Relaxed surfaces of BaArTl2O2 (R-3m)

Miller indices refer to the conventional cell with roughly a = 3.8 Å, c = 38.4 Å. A slab's termination, or an adsorbate's site, needn't be the most stable one. Unless it was free, the lattice is the bulk crystal's, which may come from another functional.

A (0001) slab (2 Ar, 2 Ba, 4 O and 4 Tl atoms), relaxed in r2SCAN+rVV10:
12
Lattice="3.7646 0 0 0 6.5205 0 0 0 28.9201" pbc="T T F"
Ar 0 6.504 8.01
Tl 0 2.174 11.426
Tl 1.882 5.434 11.425
O 0 0.001 12.894
O 1.882 3.259 12.901
Ba 1.882 1.087 14.46
Ba 0 4.347 14.46
O 0 2.172 16.026
O 1.882 5.435 16.019
Tl 0 -0.001 17.494
Tl 1.882 3.26 17.495
Ar 0 2.19 20.91

A (0001) slab (1 Ar, 1 Ba, 2 O and 2 Tl atoms), relaxed in r2SCAN+rVV10 with the first 3 atoms held:
6
Lattice="3.7646 0 0 -1.8823 3.2603 0 0 0 25.4186" pbc="T T F"
Tl 0 2.174 11.401
O 0 0 12.902
Ba 1.882 1.087 14.46
Ar 0 0 7.982
O 0 2.174 16.022
Tl 0 0 17.494

A (0001) slab (2 Ar, 2 Ba, 4 O and 4 Tl atoms), relaxed in r2SCAN+rVV10 with the first 7 atoms held:
12
Lattice="3.7646 0 0 -1.8823 3.2603 0 0 0 38.5386" pbc="T T F"
O 0 0 12.902
Ba 1.882 1.087 14.46
O 0 2.174 16.018
Tl 0 0 17.519
Ar 0 2.174 21.02
Tl 1.882 1.087 24.522
O 0 2.174 26.022
Ar 0 0 8.012
Tl 0 2.174 11.433
Ba 0 0 27.579
O 1.882 1.087 29.14
Tl 0 2.174 30.612
